Relaxed point defects in Tl2TiO3 (Pnma)

Each is one defect in a periodic cell, named by the atoms that it adds and removes. Nearby atoms may have rearranged, and its site needn't be the most stable one. Unless it was free, the lattice is the bulk crystal's, which may come from another functional.

Ti in place of one O atom (O35Ti13Tl24, charge +3, atomic moments summing to 0.6 μB), loosely relaxed in r2SCAN:
72
Lattice="0 0 -9.7425 0 -11.383 0 -12.5588 0 0" pbc="T T T"
O -0.744 -10.488 -9.629
Ti -11.26 -6.65 -9.578
Ti -11.287 -2.892 -9.565
Ti -11.401 -10.386 -9.426
O -2.516 -8.464 -8.754
O -2.467 -4.728 -8.792
O -2.634 -1.01 -8.743
Tl -5.05 -8.453 -8.362
Tl -5.033 -4.74 -8.359
Tl -5.116 -0.958 -8.351
O -10.553 -6.643 -7.92
O -10.697 -2.783 -7.91
O -10.704 -10.423 -7.813
Tl -8.225 -10.503 -7.285
Tl -8.124 -6.605 -7.292
Tl -8.229 -2.75 -7.328
Tl -1.954 -6.606 -7.088
Tl -2.128 -10.293 -7.01
Tl -2.109 -2.963 -7.015
O -4.504 -10.4 -6.868
Tl -12.119 -0.964 -6.89
O -4.371 -6.588 -6.803
O -4.471 -2.845 -6.807
Tl -11.254 -4.75 -6.319
Tl -11.21 -8.457 -6.183
O -8.748 -8.605 -5.67
O -8.754 -4.583 -5.641
O -8.711 -0.974 -5.515
O -5.654 -0.93 -5.185
Ti -5.088 -10.41 -5.145
O -5.575 -8.516 -5.108
Ti -5.067 -6.607 -5.134
O -5.579 -4.695 -5.072
Ti -5.073 -2.812 -5.089
O -7.005 -6.611 -4.541
Ti -7.454 -8.508 -4.428
Ti -7.458 -4.711 -4.406
O -6.928 -10.42 -4.275
Ti -7.417 -0.916 -4.311
Tl -10.874 -1.108 -4.221
O -6.907 -2.791 -4.129
O -3.744 -10.444 -3.965
O -3.775 -6.626 -3.876
O -3.741 -2.769 -3.9
Tl -1.293 -10.486 -3.479
Tl -1.272 -6.673 -3.48
Tl -1.3 -2.777 -3.459
Tl -10.519 -4.837 -2.789
O -8.096 -8.475 -2.719
O -8.123 -4.824 -2.717
Tl -10.442 -8.817 -2.562
O -8.303 -0.787 -2.574
Tl -4.313 -8.525 -2.266
Tl -4.393 -0.888 -2.256
Tl -4.264 -4.755 -2.24
O -1.876 -8.615 -1.893
O -1.837 -4.685 -1.931
O -2.033 -0.908 -1.838
Ti -9.839 -1.016 -1.571
Tl -7.129 -3.069 -1.299
Tl -7.225 -10.217 -1.178
O -10.083 -6.723 -1.191
Tl -7.584 -6.637 -1.167
O -9.817 -2.763 -1.039
O -11.402 -0.834 -0.406
Ti -1.168 -4.728 -0.269
Ti -1.219 -8.523 -0.233
Ti -1.342 -0.944 -0.19
O -0.677 -6.633 -0.129
O -11.705 -8.578 -0.021
O -11.671 -4.714 -0.035
O -0.639 -2.754 -0.038

Ti in place of one O atom (O35Ti13Tl24, charge +1, atomic moments summing to 0.6 μB), relaxed in r2SCAN:
72
Lattice="0 0 -9.7425 0 -11.383 0 -12.5588 0 0" pbc="T T T"
O -11.694 -4.719 -9.67
Ti -11.324 -10.402 -9.555
Ti -11.265 -2.871 -9.555
Ti -11.243 -6.644 -9.47
O -2.594 -0.958 -8.783
O -2.458 -8.507 -8.699
O -2.447 -4.713 -8.725
Tl -5 -8.489 -8.366
Tl -5.069 -0.957 -8.372
Tl -4.991 -4.738 -8.331
O -10.498 -10.421 -7.988
O -10.601 -2.791 -7.908
O -10.63 -6.668 -7.772
Tl -8.147 -10.541 -7.28
Tl -8.196 -6.627 -7.329
Tl -8.209 -2.75 -7.329
Tl -1.918 -6.612 -7.077
Tl -2.09 -10.355 -7.027
Tl -2.05 -2.875 -7.023
Tl -12.026 -0.869 -7.001
O -4.48 -10.432 -6.844
O -4.347 -6.609 -6.796
O -4.437 -2.833 -6.804
Tl -11.247 -4.672 -6.255
Tl -11.216 -8.629 -6.193
O -8.747 -8.611 -5.733
O -8.749 -4.608 -5.678
O -8.699 -0.994 -5.534
Ti -5.102 -10.428 -5.133
O -5.581 -8.533 -5.107
Ti -5.074 -6.625 -5.138
O -5.583 -4.711 -5.108
Ti -5.062 -2.828 -5.091
O -5.643 -0.948 -5.144
O -7.013 -6.626 -4.572
Ti -7.486 -8.529 -4.453
Ti -7.462 -4.726 -4.433
O -6.966 -10.435 -4.326
Ti -7.438 -0.941 -4.302
Tl -10.968 -0.764 -4.266
O -6.904 -2.822 -4.161
O -3.782 -10.452 -3.925
O -3.82 -6.627 -3.852
O -3.731 -2.807 -3.905
Tl -1.285 -6.654 -3.466
Tl -1.302 -10.422 -3.428
Tl -1.214 -2.795 -3.434
O -8.185 -8.455 -2.784
Tl -10.603 -8.683 -2.651
Tl -10.532 -4.9 -2.705
O -8.128 -4.843 -2.745
O -8.258 -0.882 -2.556
Tl -4.39 -8.552 -2.233
Tl -4.258 -4.735 -2.228
Tl -4.361 -0.914 -2.227
O -1.928 -8.531 -1.867
O -1.839 -4.703 -1.893
O -1.963 -0.937 -1.868
Ti -9.919 -1.029 -1.706
Tl -7.224 -3.058 -1.293
Tl -7.502 -6.665 -1.214
O -9.865 -2.813 -1.058
Tl -7.793 -10.168 -1.013
O -9.932 -6.63 -0.931
O -11.467 -0.887 -0.475
Ti -1.194 -8.522 -0.231
Ti -1.156 -4.728 -0.227
Ti -1.263 -0.936 -0.211
O -0.68 -6.629 -0.085
O -0.648 -2.782 -0.059
O -0.712 -10.458 -0.041
O -11.694 -8.552 -0.029

Ti in place of one O atom (O35Ti13Tl24, charge +5, atomic moments summing to 0.9 μB), loosely relaxed in r2SCAN:
72
Lattice="0 0 -9.7425 0 -11.383 0 -12.5588 0 0" pbc="T T T"
O -1.905 -3.018 -9.678
O -12.003 -4.438 -9.643
O -11.951 -1.227 -9.649
Ti -11.353 -6.26 -9.489
Ti -11.12 -10.82 -9.414
Ti -10.966 -2.869 -9.348
Tl -5.178 -4.76 -8.618
O -1.916 -0.195 -8.551
O -2.405 -8.661 -8.539
Tl -5.007 -0.928 -8.493
Tl -5.252 -8.638 -8.293
O -10.764 -6.595 -7.852
O -10.547 -10.587 -7.747
O -10.425 -2.87 -7.665
Tl -8.245 -6.628 -7.455
Tl -8.115 -10.526 -7.408
Tl -8.003 -2.863 -7.336
O -4.433 -6.589 -7.079
O -4.398 -2.855 -7.048
O -4.341 -10.527 -6.94
Tl -2.074 -2.791 -6.776
Tl -2.133 -6.466 -6.569
Tl -2.018 -10.14 -6.528
Tl -11.185 -8.572 -6.22
Tl -11.171 -4.725 -6.087
Tl -11.148 -0.992 -6.04
O -8.745 -8.574 -5.863
O -8.742 -4.775 -5.731
O -8.735 -0.973 -5.703
O -5.576 -8.564 -5.424
Ti -5.048 -6.672 -5.367
Ti -5.053 -10.457 -5.267
Ti -5.003 -2.87 -5.325
O -5.469 -4.768 -5.205
O -5.488 -0.975 -5.178
Ti -7.474 -8.555 -4.594
O -6.901 -6.676 -4.596
O -6.886 -2.879 -4.591
O -6.913 -10.445 -4.549
Ti -7.399 -4.779 -4.534
Ti -7.394 -0.981 -4.51
O -3.568 -6.735 -4.318
O -3.525 -2.853 -4.281
O -3.749 -10.371 -4.007
Tl -1.144 -2.575 -3.55
Tl -1.184 -10.264 -3.399
Tl -1.057 -6.845 -3.423
O -8.182 -8.551 -2.919
O -8.017 -4.774 -2.83
O -7.982 -0.993 -2.795
Tl -10.381 -4.624 -2.695
Tl -10.538 -8.644 -2.557
Tl -4.641 -8.489 -2.589
Tl -4.227 -4.777 -2.627
Tl -10.336 -1.044 -2.637
Tl -4.327 -0.951 -2.51
O -1.453 -4.654 -2.254
O -2.377 -8.648 -1.469
Tl -7.366 -10.416 -1.36
O -1.854 -0.233 -1.424
Tl -7.528 -6.702 -1.327
Tl -7.209 -2.896 -1.335
O -10.151 -6.591 -0.98
O -9.849 -10.594 -0.863
O -9.65 -2.876 -0.745
Ti -1.365 -4.72 -0.507
O -0.591 -6.678 -0.272
Ti -1.707 -10.006 -0.136
O -12.508 -9.663 -0.08
Ti -2.277 -7.419 -0.108
O -2.937 -5.678 -0.051
Ti -1.303 -1.305 -0.07

Ti in place of one O atom (O35Ti13Tl24, charge -1, atomic moments summing to 0.6 μB), loosely relaxed in r2SCAN:
72
Lattice="0 0 -9.7425 0 -11.383 0 -12.5588 0 0" pbc="T T T"
O -11.671 -8.588 -9.721
O -0.685 -2.835 -9.703
Ti -11.287 -10.471 -9.645
Ti -11.22 -6.67 -9.648
O -11.715 -4.747 -9.634
Ti -11.269 -2.899 -9.472
O -2.378 -0.976 -8.555
O -2.342 -4.805 -8.545
O -2.236 -8.559 -8.418
Tl -4.772 -8.587 -8.175
Tl -4.839 -4.777 -8.178
Tl -4.853 -1.002 -8.187
O -10.394 -10.556 -8.101
O -10.359 -6.639 -8.056
O -10.669 -2.759 -7.821
Tl -7.981 -10.516 -7.569
Tl -7.99 -6.75 -7.611
Tl -8.177 -2.83 -7.626
Tl -1.757 -10.531 -6.883
Tl -1.757 -6.646 -6.864
Tl -1.768 -2.874 -6.948
O -4.204 -10.499 -6.651
O -4.192 -6.672 -6.655
O -4.21 -2.883 -6.664
Tl -11.228 -8.643 -6.596
Tl -11.138 -4.938 -6.35
Tl -11.16 -0.822 -6.11
O -8.677 -8.632 -6.025
O -8.658 -4.69 -5.994
O -8.656 -1.052 -5.888
O -5.646 -0.993 -5.18
Ti -5.115 -10.49 -5.074
O -5.591 -8.603 -5.149
Ti -5.077 -6.694 -5.069
O -5.544 -4.773 -5.097
Ti -5.059 -2.872 -5.052
O -7.032 -6.68 -4.651
Ti -7.553 -8.597 -4.629
Ti -7.502 -4.782 -4.628
O -7.062 -10.505 -4.459
Ti -7.545 -1.011 -4.52
O -6.978 -2.878 -4.421
O -3.988 -10.502 -3.682
O -3.942 -6.717 -3.678
O -3.887 -2.819 -3.706
Tl -10.728 -7.481 -3.613
Tl -1.338 -2.769 -3.353
Tl -1.542 -10.395 -3.349
Tl -11.062 -10.417 -3.226
Tl -1.425 -6.767 -3.244
O -8.448 -8.446 -3.081
O -8.329 -4.776 -3.015
Tl -10.71 -4.412 -2.945
O -8.485 -1.119 -2.876
Tl -4.631 -8.605 -2.055
Tl -4.363 -4.785 -2.098
Tl -4.554 -0.971 -2.063
O -1.94 -4.709 -1.774
Ti -9.95 -1.139 -1.737
O -2.133 -0.992 -1.713
O -2.167 -8.63 -1.617
Tl -7.673 -6.722 -1.452
Tl -7.305 -3.141 -1.466
O -10.105 -6.575 -1.277
Tl -8.352 -9.969 -1.024
O -9.801 -2.854 -0.888
O -11.564 -1.001 -0.38
O -0.684 -6.675 -0.158
Ti -1.156 -4.769 -0.152
Ti -1.219 -0.983 -0.184
Ti -1.17 -8.568 -0.121
O -0.682 -10.51 -0.008

Ti in place of one O atom (O35Ti13Tl24, charge -3, atomic moments summing to 0.5 μB), loosely relaxed in r2SCAN:
72
Lattice="0 0 -9.7425 0 -11.383 0 -12.5588 0 0" pbc="T T T"
O -11.661 -8.585 -9.734
O -0.681 -2.826 -9.719
Ti -11.272 -10.457 -9.615
Ti -11.227 -6.664 -9.64
O -11.725 -4.746 -9.619
Ti -11.262 -2.897 -9.477
O -2.358 -4.793 -8.565
O -2.374 -0.964 -8.563
O -2.248 -8.566 -8.441
Tl -4.776 -8.628 -8.152
Tl -4.842 -4.796 -8.173
Tl -4.842 -0.984 -8.163
O -10.408 -10.551 -8.063
O -10.367 -6.639 -8.049
O -10.656 -2.76 -7.827
Tl -7.99 -6.727 -7.651
Tl -8.157 -2.842 -7.678
Tl -7.933 -10.515 -7.636
Tl -1.694 -10.514 -6.854
Tl -1.721 -6.667 -6.853
Tl -1.744 -2.872 -6.931
O -4.181 -2.883 -6.654
O -4.147 -10.502 -6.587
O -4.17 -6.689 -6.641
Tl -11.205 -8.662 -6.515
Tl -11.17 -4.921 -6.359
O -8.664 -8.633 -6.066
O -8.689 -4.677 -5.987
Tl -11.128 -0.84 -6.03
O -8.63 -1.043 -5.95
O -5.633 -0.988 -5.172
O -5.603 -8.603 -5.139
Ti -5.091 -6.693 -5.072
O -5.551 -4.774 -5.127
Ti -5.054 -2.879 -5.054
Ti -5.123 -10.483 -5.04
O -7.046 -6.674 -4.687
Ti -7.578 -8.59 -4.642
Ti -7.515 -4.776 -4.642
Ti -7.548 -1.016 -4.555
O -6.979 -2.878 -4.472
O -7.081 -10.508 -4.443
O -3.994 -6.697 -3.657
O -3.901 -2.842 -3.698
O -4.047 -10.499 -3.613
Tl -10.815 -7.43 -3.548
Tl -1.534 -10.369 -3.445
Tl -1.343 -2.769 -3.38
Tl -1.451 -6.809 -3.33
Tl -11.04 -10.369 -3.142
O -8.503 -8.387 -3.129
O -8.327 -4.756 -3.027
Tl -10.698 -4.316 -3.031
O -8.551 -1.195 -2.969
Tl -4.667 -8.594 -1.983
Tl -4.374 -4.801 -2.045
Tl -4.567 -0.98 -2.022
O -1.941 -4.707 -1.782
Ti -9.928 -1.145 -1.722
O -2.129 -0.996 -1.715
O -2.181 -8.624 -1.618
Tl -7.698 -6.769 -1.449
Tl -7.298 -3.122 -1.431
O -10.102 -6.548 -1.255
Tl -8.23 -10.16 -1.023
O -9.791 -2.872 -0.878
O -11.53 -0.99 -0.361
O -0.689 -6.675 -0.156
Ti -1.161 -4.766 -0.159
Ti -1.218 -0.975 -0.191
Ti -1.174 -8.573 -0.137
O -0.672 -10.506 -0.021

Ti in place of one Tl atom (O36Ti13Tl23, charge +3), loosely relaxed in r2SCAN:
72
Lattice="0 0 -9.7425 0 -11.383 0 -12.5588 0 0" pbc="T T T"
O -11.766 -4.744 -9.484
Ti -11.233 -10.436 -9.39
Ti -11.31 -6.65 -9.372
Ti -11.309 -2.838 -9.371
O -11.806 -8.588 -9.154
O -11.806 -0.9 -9.155
O -2.46 -8.588 -8.826
O -2.453 -4.743 -8.804
O -2.458 -0.902 -8.823
Tl -4.943 -8.546 -8.439
Tl -4.942 -0.942 -8.439
Tl -4.986 -4.741 -8.308
O -9.987 -10.435 -7.838
O -10.662 -6.568 -7.662
O -10.665 -2.918 -7.66
Tl -8.282 -6.709 -7.541
Tl -8.284 -2.78 -7.543
Tl -1.889 -10.434 -7.168
Tl -1.982 -6.623 -7.163
Tl -1.978 -2.865 -7.161
O -4.266 -10.434 -6.869
O -4.401 -6.685 -6.75
O -4.396 -2.797 -6.747
Ti -8.893 -10.435 -6.385
Tl -11.686 -8.365 -6.344
Tl -11.687 -1.12 -6.342
Tl -11.251 -4.743 -6.114
O -8.734 -4.744 -6.057
O -7.132 -10.435 -5.602
O -9.178 -8.866 -5.504
O -9.179 -0.621 -5.504
Ti -4.936 -10.434 -5.224
Ti -5.096 -6.65 -5.097
Ti -5.094 -2.834 -5.096
O -5.635 -4.742 -4.999
O -5.554 -8.613 -4.841
O -7.183 -6.718 -4.827
O -7.182 -2.767 -4.833
O -5.553 -0.872 -4.837
Ti -7.574 -4.742 -4.684
Ti -7.472 -8.555 -4.596
Ti -7.472 -0.931 -4.596
O -3.62 -10.432 -4.029
O -3.833 -6.611 -3.846
O -3.833 -2.875 -3.841
Tl -1.165 -10.437 -3.493
Tl -1.298 -6.648 -3.526
Tl -1.299 -2.842 -3.524
O -8.266 -4.74 -3.024
O -7.895 -8.756 -2.916
O -7.899 -0.739 -2.916
Tl -10.553 -8.507 -2.674
Tl -10.553 -0.984 -2.674
Tl -10.699 -4.744 -2.487
Tl -4.255 -8.615 -2.244
Tl -4.281 -4.745 -2.169
Tl -4.256 -0.869 -2.243
O -1.833 -8.539 -1.977
O -1.85 -4.746 -1.974
O -1.834 -0.951 -1.976
Tl -7.545 -6.598 -1.393
Tl -7.543 -2.888 -1.391
O -10.165 -10.436 -1.05
Tl -7.627 -10.438 -1.012
O -10.022 -6.746 -0.872
O -10.018 -2.742 -0.868
O -0.533 -10.436 -0.39
Ti -1.149 -8.56 -0.299
O -0.629 -6.671 -0.276
Ti -1.149 -4.744 -0.312
O -0.628 -2.818 -0.278
Ti -1.149 -0.928 -0.299

Ti in place of one Tl atom (O36Ti13Tl23, charge +2, atomic moments summing to 0.7 μB), loosely relaxed in r2SCAN:
72
Lattice="0 0 -9.7425 0 -11.383 0 -12.5588 0 0" pbc="T T T"
O -11.775 -4.744 -9.49
Ti -11.289 -10.436 -9.384
Ti -11.318 -6.654 -9.385
Ti -11.318 -2.834 -9.383
O -11.84 -8.581 -9.163
O -11.84 -0.907 -9.162
O -2.478 -8.585 -8.817
O -2.439 -4.744 -8.798
O -2.476 -0.905 -8.814
Tl -4.991 -8.528 -8.403
Tl -4.99 -0.959 -8.405
Tl -4.979 -4.743 -8.326
O -10.15 -10.434 -7.793
O -10.634 -6.562 -7.693
O -10.637 -2.924 -7.689
Tl -8.234 -6.654 -7.531
Tl -8.234 -2.835 -7.532
Tl -1.954 -6.637 -7.164
Tl -1.953 -2.852 -7.162
Tl -1.933 -10.435 -7.14
O -4.336 -10.434 -6.849
O -4.357 -6.673 -6.776
O -4.356 -2.811 -6.777
Ti -8.846 -10.434 -6.478
Tl -11.553 -8.404 -6.344
Tl -11.555 -1.081 -6.342
Tl -11.25 -4.745 -6.136
O -8.76 -4.746 -5.93
O -8.909 -8.654 -5.801
O -8.913 -0.829 -5.798
O -7.17 -10.435 -5.178
Ti -5.022 -10.434 -5.194
Ti -5.066 -6.636 -5.116
Ti -5.065 -2.849 -5.117
O -5.584 -4.742 -5.047
O -5.538 -8.565 -4.923
O -5.537 -0.921 -4.921
O -7.095 -6.667 -4.736
O -7.097 -2.818 -4.747
Ti -7.466 -8.529 -4.578
Ti -7.542 -4.743 -4.616
Ti -7.466 -0.957 -4.578
O -3.727 -10.433 -3.959
O -3.812 -6.618 -3.843
O -3.812 -2.868 -3.844
Tl -1.234 -10.438 -3.49
Tl -1.293 -6.649 -3.511
Tl -1.293 -2.84 -3.51
O -8.04 -8.69 -2.906
O -8.242 -4.74 -2.946
O -8.04 -0.804 -2.906
Tl -10.567 -8.518 -2.671
Tl -10.566 -0.973 -2.669
Tl -10.673 -4.743 -2.512
Tl -4.288 -8.582 -2.239
Tl -4.298 -4.742 -2.187
Tl -4.289 -0.904 -2.24
O -1.872 -8.542 -1.972
O -1.868 -4.745 -1.979
O -1.874 -0.949 -1.969
Tl -7.543 -6.626 -1.382
Tl -7.542 -2.859 -1.377
Tl -7.658 -10.437 -1.077
O -10.196 -10.436 -1.023
O -10.053 -6.753 -0.907
O -10.051 -2.734 -0.903
O -0.569 -10.436 -0.391
Ti -1.174 -8.558 -0.294
O -0.644 -6.671 -0.294
Ti -1.156 -4.744 -0.318
O -0.643 -2.818 -0.295
Ti -1.174 -0.931 -0.293

Tl in place of one O atom (O35Ti12Tl25, charge +1), relaxed in r2SCAN:
72
Lattice="0 0 -9.7425 0 -11.383 0 -12.5588 0 0" pbc="T T T"
Ti -11.437 -10.352 -9.472
Ti -11.327 -6.643 -9.418
O -11.845 -4.739 -9.268
Ti -11.341 -2.813 -9.31
O -11.864 -0.859 -9.254
O -11.911 -8.524 -9.22
O -2.484 -8.509 -8.852
O -2.423 -4.747 -8.771
O -2.459 -0.869 -8.827
Tl -5.032 -8.52 -8.379
Tl -4.945 -4.698 -8.415
Tl -5.006 -0.858 -8.369
O -10.471 -6.669 -7.801
Tl -8.384 -10.37 -7.666
O -10.591 -2.79 -7.657
Tl -8.164 -2.837 -7.709
Tl -8.08 -6.572 -7.513
Tl -1.912 -10.372 -7.166
Tl -1.949 -6.668 -7.152
Tl -1.922 -2.772 -7.137
O -4.251 -10.367 -6.852
O -4.308 -6.603 -6.892
O -4.326 -2.782 -6.905
Tl -11.376 -0.355 -6.61
Tl -11.501 -4.976 -6.457
Tl -11.161 -8.524 -6.311
O -8.622 -0.897 -5.977
O -8.67 -8.547 -5.935
O -8.696 -4.627 -5.913
O -5.574 -4.685 -5.266
O -5.552 -0.881 -5.257
Ti -5.03 -10.373 -5.196
O -5.568 -8.488 -5.25
Ti -5.062 -6.583 -5.233
Ti -5.053 -2.789 -5.232
Tl -10.209 -2.635 -4.916
Ti -7.477 -8.495 -4.607
O -6.99 -6.589 -4.594
Ti -7.477 -4.692 -4.602
Ti -7.453 -0.863 -4.613
O -6.961 -2.777 -4.52
O -6.927 -10.379 -4.446
O -3.789 -2.796 -3.968
O -3.808 -10.378 -3.903
O -3.828 -6.575 -3.942
Tl -1.304 -10.393 -3.503
Tl -1.316 -6.581 -3.514
Tl -1.298 -2.82 -3.519
O -8.289 -8.457 -2.969
O -8.296 -4.703 -2.967
O -8.373 -0.909 -3.029
Tl -10.663 -8.486 -2.7
Tl -10.714 -4.744 -2.478
Tl -10.755 -0.818 -2.405
Tl -4.389 -8.463 -2.289
Tl -4.361 -4.681 -2.309
Tl -4.364 -0.916 -2.293
O -2.004 -8.453 -2.012
O -1.966 -4.686 -1.954
O -1.977 -0.976 -1.992
Tl -7.549 -10.38 -1.53
Tl -7.58 -6.589 -1.45
Tl -7.565 -2.778 -1.528
O -10.117 -6.671 -0.973
O -10.097 -10.322 -0.869
O -10.101 -2.792 -0.844
O -0.665 -10.39 -0.509
Ti -1.237 -8.482 -0.369
O -0.641 -6.619 -0.41
Ti -1.192 -4.717 -0.311
O -0.653 -2.809 -0.305
Ti -1.214 -0.929 -0.347

Tl in place of one O atom (O35Ti12Tl25, charge +3), loosely relaxed in r2SCAN:
72
Lattice="0 0 -9.7425 0 -11.383 0 -12.5588 0 0" pbc="T T T"
Ti -11.298 -6.683 -9.568
Ti -11.336 -2.873 -9.583
O -11.763 -4.752 -9.532
O -0.957 -10.437 -9.44
Ti -11.683 -10.431 -9.231
O -2.63 -1.115 -8.866
O -2.611 -8.379 -8.836
O -2.45 -4.737 -8.779
Tl -5.078 -8.47 -8.478
Tl -5.101 -0.993 -8.45
Tl -5.006 -4.696 -8.422
O -10.615 -2.636 -7.951
O -10.601 -6.793 -7.912
O -11.055 -10.449 -7.594
Tl -8.176 -6.674 -7.381
Tl -8.178 -2.804 -7.254
Tl -8.333 -10.403 -7.086
Tl -2.148 -10.427 -7.052
Tl -1.999 -6.633 -7.12
Tl -2.012 -2.829 -7.117
O -4.559 -10.438 -6.964
O -4.411 -6.61 -6.913
O -4.402 -2.8 -6.847
Tl -11.297 -4.746 -6.46
Tl -11.447 -1.111 -6.16
Tl -11.376 -8.372 -6.098
O -8.76 -4.652 -5.797
O -8.88 -8.521 -5.599
O -8.859 -0.993 -5.528
Ti -5.114 -10.42 -5.237
O -5.599 -8.516 -5.178
Ti -5.068 -6.616 -5.233
O -5.584 -4.707 -5.185
Ti -5.068 -2.814 -5.156
O -5.645 -0.936 -5.159
O -6.997 -6.613 -4.607
Ti -7.486 -8.482 -4.467
Ti -7.475 -4.737 -4.531
O -7.002 -10.401 -4.445
Ti -7.491 -0.939 -4.37
O -6.957 -2.838 -4.307
O -3.742 -10.423 -4.083
O -3.745 -6.622 -4.003
O -3.76 -2.81 -3.929
Tl -1.265 -10.429 -3.643
Tl -1.246 -6.649 -3.524
Tl -1.284 -2.838 -3.519
O -8.185 -4.841 -2.855
Tl -10.585 -1.071 -2.942
Tl -10.572 -4.738 -2.755
Tl -10.513 -8.57 -2.687
O -8.087 -8.458 -2.744
O -8.15 -0.853 -2.661
Tl -4.258 -8.494 -2.415
Tl -4.279 -4.779 -2.311
Tl -4.293 -0.9 -2.344
O -1.89 -8.644 -1.954
O -1.88 -4.77 -1.962
O -1.901 -0.815 -1.96
Tl -7.178 -3.07 -1.569
Tl -6.915 -10.223 -1.534
O -10.101 -6.622 -1.16
Tl -7.574 -6.588 -1.208
O -10.029 -2.839 -1.084
Ti -1.292 -8.511 -0.279
Ti -1.188 -4.754 -0.289
Ti -1.298 -0.971 -0.292
O -0.68 -6.683 -0.203
O -0.693 -2.811 -0.249
O -11.681 -0.783 -0.184
O -11.686 -8.687 -0.14
Tl -8.846 -0.896 -0.017

Tl in place of one O atom (O35Ti12Tl25, charge -1), loosely relaxed in r2SCAN:
72
Lattice="0 0 -9.7425 0 -11.383 0 -12.5588 0 0" pbc="T T T"
Ti -11.415 -10.422 -9.607
O -11.791 -4.725 -9.58
O -11.827 -8.555 -9.518
Ti -11.3 -6.637 -9.492
Ti -11.289 -2.821 -9.54
O -11.847 -0.917 -9.486
O -2.497 -0.938 -8.842
O -2.448 -8.602 -8.707
O -2.392 -4.692 -8.682
Tl -4.968 -8.577 -8.369
Tl -4.905 -4.765 -8.367
Tl -5.009 -0.974 -8.365
O -10.433 -2.824 -7.962
O -10.463 -6.609 -7.924
Tl -8.487 -10.588 -7.545
Tl -8.133 -6.643 -7.535
Tl -8.094 -2.918 -7.513
Tl -1.864 -2.781 -7.151
Tl -1.927 -10.518 -7.12
Tl -1.829 -6.679 -7.078
O -4.281 -10.472 -6.855
O -4.293 -6.699 -6.882
O -4.263 -2.851 -6.871
Tl -11.493 -9.968 -6.595
Tl -11.399 -4.469 -6.27
O -8.699 -8.571 -5.926
O -8.738 -4.69 -5.842
Tl -11.128 -1.452 -5.773
O -8.656 -1.138 -5.799
Tl -10.982 -7.369 -5.453
O -5.599 -4.775 -5.338
Ti -5.063 -10.465 -5.202
O -5.565 -8.567 -5.243
Ti -5.072 -6.662 -5.239
Ti -5.025 -2.903 -5.209
O -5.529 -1.002 -5.221
O -6.978 -10.481 -4.608
Ti -7.489 -8.583 -4.611
O -6.982 -6.667 -4.557
Ti -7.493 -4.767 -4.573
Ti -7.417 -1.019 -4.527
O -6.873 -2.904 -4.397
O -3.855 -10.445 -3.886
O -3.836 -6.632 -3.939
O -3.785 -2.935 -3.93
Tl -1.272 -10.394 -3.483
Tl -1.354 -6.649 -3.475
Tl -1.268 -2.897 -3.5
O -8.267 -8.606 -2.963
O -8.279 -4.792 -2.926
O -8.153 -0.943 -2.856
Tl -10.704 -4.747 -2.76
Tl -10.703 -8.663 -2.566
Tl -10.557 -0.858 -2.629
Tl -4.429 -8.529 -2.288
Tl -4.391 -4.77 -2.273
Tl -4.348 -0.998 -2.281
O -1.953 -1.019 -2.03
O -2.042 -8.43 -1.918
O -1.984 -4.784 -1.923
Tl -7.496 -10.417 -1.376
Tl -7.67 -6.684 -1.435
Tl -7.6 -2.91 -1.401
O -10.137 -6.667 -1.131
O -10.103 -2.779 -1.138
O -9.884 -10.461 -0.796
O -0.764 -10.426 -0.443
Ti -1.227 -0.961 -0.36
Ti -1.246 -8.521 -0.291
Ti -1.197 -4.737 -0.28
O -0.711 -2.835 -0.31
O -0.74 -6.639 -0.176

Tl in place of one O atom (O35Ti12Tl25, charge -3), loosely relaxed in r2SCAN:
72
Lattice="0 0 -9.7425 0 -11.383 0 -12.5588 0 0" pbc="T T T"
O -11.863 -8.593 -9.381
Ti -11.388 -6.67 -9.327
Ti -11.436 -2.899 -9.287
O -11.971 -4.787 -9.239
O -12.025 -1.024 -9.127
Ti -11.57 -10.5 -8.981
O -2.469 -8.581 -8.87
O -2.517 -4.794 -8.812
O -2.549 -0.994 -8.805
Tl -5.037 -4.738 -8.569
Tl -5.047 -8.685 -8.466
Tl -5.075 -0.919 -8.382
O -10.728 -6.709 -7.635
O -10.644 -2.932 -7.643
Tl -8.213 -2.817 -7.612
Tl -7.938 -10.311 -7.51
Tl -8.283 -6.768 -7.504
O -11.065 -10.402 -7.279
Tl -2.014 -6.716 -7.174
Tl -1.958 -2.87 -7.163
Tl -1.916 -10.467 -7.137
O -4.448 -6.685 -7.064
O -4.359 -2.856 -6.964
O -4.298 -10.447 -6.807
Tl -11.259 -4.781 -6.138
O -8.701 -0.87 -6.061
Tl -11.141 -1.078 -5.976
Tl -11.291 -8.455 -5.862
O -8.815 -4.78 -5.949
O -8.87 -8.56 -5.698
Ti -5.036 -6.643 -5.342
Ti -5.065 -2.848 -5.285
O -5.519 -4.747 -5.196
O -5.543 -0.949 -5.15
Ti -5.05 -10.445 -5.129
O -5.506 -8.545 -5.103
O -6.996 -6.633 -4.889
O -7.025 -2.866 -4.891
Ti -7.518 -4.755 -4.699
Ti -7.549 -0.971 -4.682
Ti -7.471 -8.512 -4.563
O -6.981 -10.448 -4.425
O -3.627 -6.569 -4.235
O -3.775 -2.866 -4.032
O -3.772 -10.451 -3.883
Tl -1.289 -10.534 -3.527
Tl -1.14 -6.639 -3.534
Tl -1.235 -2.872 -3.507
O -8.485 -1.278 -3.223
O -8.211 -4.812 -3.044
O -7.995 -8.237 -2.877
Tl -10.565 -4.742 -2.561
Tl -10.809 -0.995 -2.49
Tl -4.377 -4.749 -2.446
Tl -10.406 -8.708 -2.342
Tl -4.223 -8.261 -2.286
Tl -4.402 -1.063 -2.25
O -1.829 -8.598 -2.073
O -1.954 -4.788 -2.006
O -2 -1.007 -1.988
Tl -6.641 -10.11 -1.513
Tl -7.52 -6.42 -1.291
Tl -7.655 -2.357 -1.181
O -10.069 -6.577 -0.779
O -10.202 -2.923 -0.821
Tl -9.103 -10.92 -0.395
Ti -1.178 -8.598 -0.369
O -0.703 -6.682 -0.366
O -0.74 -2.895 -0.356
O -0.735 -10.507 -0.347
Ti -1.245 -4.792 -0.329
Ti -1.27 -0.997 -0.309
